Relaxed crystal structures

Sn2OS3 (P63mc), relaxed in r2SCAN+rVV10:
{"group": "P6_3mc", "cell": {"a": 3.551, "c": 22.025}, "sites": [["Sn", "2a", 0, 0, 0], ["Sn", "2b", "1/3", "2/3", 0.2264], ["O", "2b", "1/3", "2/3", 0.6883], ["S", "2a", 0, 0, 0.2935], ["S", "2b", "1/3", "2/3", 0.0681], ["S", "2b", "1/3", "2/3", 0.432]]}

Sn2OS3 (P-3), relaxed in r2SCAN+rVV10:
{"group": "P-3", "cell": {"a": 6.349, "c": 28.909}, "sites": [["Sn", "1a", 0, 0, 0], ["Sn", "3e", 0.5, 0, 0], ["O", "6g", 0.1653, 0.3334, 0.0344], ["O", "2d", "1/3", "2/3", 0.9654], ["Sn", "2c", 0, 0, 0.1908], ["Sn", "2d", "1/3", "2/3", 0.1908], ["Sn", "2d", "1/3", "2/3", 0.8088], ["S", "6g", 0.3323, -0.001, 0.2415], ["S", "6g", 0.6666, 0.0018, 0.1404], ["Sn", "2c", 0, 0, 0.3969], ["Sn", "2d", "1/3", "2/3", 0.3969], ["Sn", "2d", "1/3", "2/3", 0.603], ["S", "6g", 0.3333, -0.0001, 0.4475], ["S", "6g", 0.6667, 0.0001, 0.3463]]}

Sn2OS3 (I41/acd), relaxed in r2SCAN+rVV10:
{"group": "I4_1/acd", "origin": 1, "cell": {"a": 11.664, "c": 18.889}, "sites": [["Sn", "32g", 0.1317, 0.0903, 0.0681], ["O", "16e", 0.25, 0.1651, 0.125], ["S", "16d", 0, 0, 0.1489], ["S", "32g", 0.0446, 0.2414, 0.0013]]}

Sn2OS3 (P21/m), relaxed in r2SCAN+rVV10:
{"group": "P2_1/m", "cell": {"a": 12.133, "b": 3.554, "c": 5.965, "beta": 85.79}, "sites": [["Sn", "2e", 0.1111, 0.25, 0.0231], ["Sn", "2e", 0.3674, 0.75, 0.0194], ["O", "2e", 0.0529, 0.75, 0.8633], ["S", "2e", 0.1879, 0.75, 0.2798], ["S", "2e", 0.2858, 0.25, 0.7697], ["S", "2e", 0.4552, 0.25, 0.2526]]}

Sn2OS3 (P21/m), relaxed in r2SCAN+rVV10:
{"group": "P2_1/m", "cell": {"a": 11.894, "b": 3.559, "c": 6.078, "beta": 99.08}, "sites": [["Sn", "2e", 0.1213, 0.25, 0.9407], ["Sn", "2e", 0.3663, 0.75, 0.9477], ["O", "2e", 0.2124, 0.75, 0.0705], ["S", "2e", 0.2704, 0.25, 0.6825], ["S", "2e", -0.0135, 0.75, 0.7367], ["S", "2e", 0.4501, 0.25, 0.2266]]}

Sn2OS3 (P-3m1), relaxed in r2SCAN+rVV10:
{"group": "P-3m1", "cell": {"a": 3.662, "c": 20.73}, "sites": [["Sn", "2d", "1/3", "2/3", 0.0695], ["O", "2d", "1/3", "2/3", 0.9667], ["S", "2c", 0, 0, 0.1386], ["S", "2d", "1/3", "2/3", 0.2859], ["Sn", "2c", 0, 0, 0.3565], ["S", "2d", "1/3", "2/3", 0.5729]]}

SnO2 (Fm-3m), relaxed in r2SCAN+rVV10:
{"group": "Fm-3m", "cell": {"a": 5.055}, "sites": [["Sn", "4a", 0, 0, 0], ["O", "8c", 0.25, 0.25, 0.25]]}

Sn2OS3 (P2/m), relaxed in r2SCAN+rVV10:
{"group": "P2/m", "cell": {"a": 6.45, "b": 3.556, "c": 63.577, "beta": 92.38}, "sites": [["Sn", "2m", 0.2596, 0, 0.0252], ["Sn", "2n", 0.7649, 0.5, 0.0258], ["O", "2n", 0.0755, 0.5, 0.0251], ["O", "2n", 0.4547, 0.5, 0.025], ["O", "2m", 0.7525, 0, 0.0062], ["O", "2m", 0.8151, 0, 0.0447], ["O", "2m", 0.2663, 0, 0.0576], ["Sn", "2n", 0.319, 0.5, 0.0763], ["Sn", "2m", 0.7577, 0, 0.0756], ["O", "2n", 0.6089, 0.5, 0.0655], ["S", "2m", 0.4718, 0, 0.1017], ["S", "2n", 0.9856, 0.5, 0.0938], ["Sn", "2n", 0.3496, 0.5, 0.1698], ["Sn", "2m", 0.85, 0, 0.1702], ["S", "2m", 0.5253, 0, 0.1931], ["S", "2n", 0.0282, 0.5, 0.1933], ["S", "2m", 0.1709, 0, 0.1468], ["S", "2n", 0.6753, 0.5, 0.1469], ["Sn", "2n", 0.3928, 0.5, 0.2643], ["Sn", "2m", 0.8928, 0, 0.2643], ["S", "2m", 0.5697, 0, 0.2875], ["S", "2n", 0.0695, 0.5, 0.2875], ["S", "2m", 0.216, 0, 0.2411], ["S", "2n", 0.7159, 0.5, 0.2411], ["Sn", "2n", 0.4357, 0.5, 0.3586], ["Sn", "2m", 0.9357, 0, 0.3586], ["S", "2m", 0.6125, 0, 0.3817], ["S", "2n", 0.1125, 0.5, 0.3817], ["S", "2m", 0.2588, 0, 0.3354], ["S", "2n", 0.7588, 0.5, 0.3354], ["Sn", "2n", 0.4786, 0.5, 0.4529], ["Sn", "2m", 0.9786, 0, 0.4529], ["S", "2m", 0.6554, 0, 0.476], ["S", "2n", 0.1554, 0.5, 0.476], ["S", "2m", 0.3017, 0, 0.4297], ["S", "2n", 0.8017, 0.5, 0.4297]]}

Sn2OS3 (P-1), relaxed in r2SCAN+rVV10:
{"group": "P-1", "cell": {"a": 6.509, "b": 3.538, "c": 22.968, "alpha": 89.41, "beta": 106.01, "gamma": 99.16}, "sites": [["Sn", "1c", 0, 0.5, 0], ["Sn", "1d", 0.5, 0, 0], ["O", "2i", 0.2887, 0.4995, 0.9834], ["O", "2i", 0.0921, 0.0687, 0.0576], ["Sn", "2i", 0.3171, 0.2245, 0.1412], ["Sn", "2i", 0.3936, 0.7388, 0.2856], ["Sn", "2i", 0.4631, 0.2456, 0.4284], ["S", "2i", 0.562, 0.8531, 0.1116], ["S", "2i", 0.1081, 0.6512, 0.1795], ["S", "2i", 0.6056, 0.312, 0.2475], ["S", "2i", 0.1772, 0.1689, 0.3235], ["S", "2i", 0.6778, 0.8136, 0.3903], ["S", "2i", 0.2498, 0.6788, 0.467]]}

Sn2OS3 (C2/m), relaxed in r2SCAN+rVV10:
{"group": "C2/m", "cell": {"a": 11.445, "b": 3.771, "c": 22.603, "beta": 103.45}, "sites": [["Sn", "4i", 0.0476, 0, 0.3564], ["Sn", "4i", 0.1468, 0, 0.5254], ["Sn", "4i", 0.1919, 0, 0.9291], ["Sn", "4i", 0.4271, 0, 0.2122], ["O", "4i", 0.0123, 0, 0.4444], ["O", "4i", 0.3077, 0, 0.4834], ["S", "4i", 0.0799, 0, 0.2459], ["S", "4i", 0.1526, 0, 0.0362], ["S", "4i", 0.2298, 0, 0.8213], ["S", "4i", 0.2977, 0, 0.6269], ["S", "4i", 0.3949, 0, 0.3229], ["S", "4i", 0.4637, 0, 0.1049]]}

Sn2OS3 (C2/m), relaxed in r2SCAN+rVV10:
{"group": "C2/m", "cell": {"a": 11.625, "b": 3.749, "c": 67.317, "beta": 96.6}, "sites": [["Sn", "4i", 0.1406, 0, 0.0073], ["Sn", "4i", 0.2946, 0, 0.0633], ["Sn", "4i", 0.0141, 0, 0.0482], ["O", "4i", 0.9778, 0, 0.0178], ["O", "4i", 0.3092, 0, 0.9954], ["O", "4i", 0.1311, 0, 0.0745], ["O", "4i", 0.1771, 0, 0.0381], ["O", "4i", 0.4634, 0, 0.0501], ["O", "4i", 0.8411, 0, 0.0594], ["Sn", "4i", 0.072, 0, 0.1029], ["Sn", "4i", 0.654, 0, 0.1503], ["Sn", "4i", 0.2369, 0, 0.1968], ["Sn", "4i", 0.8168, 0, 0.2434], ["Sn", "4i", 0.3959, 0, 0.29], ["Sn", "4i", 0.9747, 0, 0.3367], ["Sn", "4i", 0.5535, 0, 0.3833], ["Sn", "4i", 0.1321, 0, 0.43], ["Sn", "4i", 0.7107, 0, 0.4767], ["S", "4i", 0.4212, 0, 0.0968], ["S", "4i", 0.7144, 0, 0.1142], ["S", "4i", 0.0108, 0, 0.139], ["S", "4i", 0.3012, 0, 0.1615], ["S", "4i", 0.5911, 0, 0.1855], ["S", "4i", 0.8827, 0, 0.2083], ["S", "4i", 0.1714, 0, 0.2318], ["S", "4i", 0.7505, 0, 0.2784], ["S", "4i", 0.3293, 0, 0.325], ["S", "4i", 0.908, 0, 0.3716], ["S", "4i", 0.4867, 0, 0.4183], ["S", "4i", 0.0653, 0, 0.4649], ["S", "4i", 0.4623, 0, 0.2551], ["S", "4i", 0.0414, 0, 0.3018], ["S", "4i", 0.6202, 0, 0.3484], ["S", "4i", 0.1989, 0, 0.3951], ["S", "4i", 0.7775, 0, 0.4418], ["S", "4i", 0.3561, 0, 0.4884]]}
